Relaxed structures from a DFT study of the aqueous cleavage of the Ge-H bond of Ge(GeH3)2F-H (a cluster model of germanium) by water; 3 further explicit waters

They can include metastable forms and fragments. Learned potentials proposed many of the starting structures.

The reactants' complex (1 F, 3 Ge, 15 H and 4 O atoms, singlet), relaxed in B3LYP-D4 in a continuum of water:
23
pbc="F F F"
F 0.864 2.251 -3.198
Ge 0.884 1.42 -1.533
Ge -1.502 1.035 -1.195
Ge 2.313 -0.506 -1.988
H 1.52 2.566 -0.724
O 0.415 -2.194 0.941
O 0.988 0.447 0.948
O -1.195 0.978 2.54
O -1.946 -1.662 2.244
H -2.099 2.063 -0.214
H -2.224 1.17 -2.552
H -1.739 -0.382 -0.644
H 2.887 -0.403 -3.417
H 1.486 -1.802 -1.881
H 3.477 -0.575 -0.981
H 0.871 -0.541 0.937
H 0.25 -2.426 0.014
H 1.874 0.603 1.306
H -0.38 0.895 1.987
H -1.774 -0.695 2.365
H -1.774 1.567 2.032
H -0.481 -2.102 1.353
H -2.718 -1.707 1.661

The products' complex (1 F, 3 Ge, 15 H and 4 O atoms, singlet), relaxed in B3LYP-D4 in a continuum of water:
23
pbc="F F F"
F -0.84 2.268 2.285
Ge -0.476 1.405 0.72
Ge -2.28 -0.239 0.515
Ge 0.096 3.171 -0.876
H -0.447 0.468 -3.064
O 0.586 -1.836 2.318
O 0.933 -3.06 -0.112
O 1.084 0.573 1.129
O 1.984 -0.735 -1.146
H -3.565 0.471 0.055
H -2.498 -0.893 1.891
H -1.864 -1.301 -0.515
H 1.275 2.688 -1.735
H 0.491 4.431 -0.085
H -1.125 3.465 -1.762
H -0.356 -1.874 2.545
H 0.671 -2.367 1.486
H 1.345 -2.281 -0.564
H 1.617 -3.747 -0.118
H 1.722 -0.191 -0.364
H 0.915 -0.267 1.633
H -0.689 0.26 -2.372
H 1.421 -0.409 -1.865

An intermediate (1 F, 3 Ge, 15 H and 4 O atoms, singlet), relaxed in B3LYP-D4 in a continuum of water:
23
pbc="F F F"
F -2.019 -1.145 -0.985
Ge -0.689 -0.848 0.342
Ge -1.447 -2.365 2.09
Ge -1.02 1.55 0.642
H 0.486 -1.322 -0.527
O 2.796 0.857 0.056
O 1.299 -0.508 1.858
O -1.151 0.58 -2.915
O 1.538 1.01 -2.394
H -2.884 -2.838 1.793
H -1.431 -1.629 3.444
H -0.52 -3.593 2.179
H 0.091 2.364 -0.043
H -2.383 1.958 0.047
H -1.016 1.874 2.149
H 3.647 0.431 -0.13
H 2.322 0.873 -0.813
H 1.896 0.007 1.255
H 1.114 0.082 2.605
H -1.558 -0.052 -2.283
H -1.634 1.409 -2.777
H 0.575 0.835 -2.534
H 1.988 0.468 -3.059
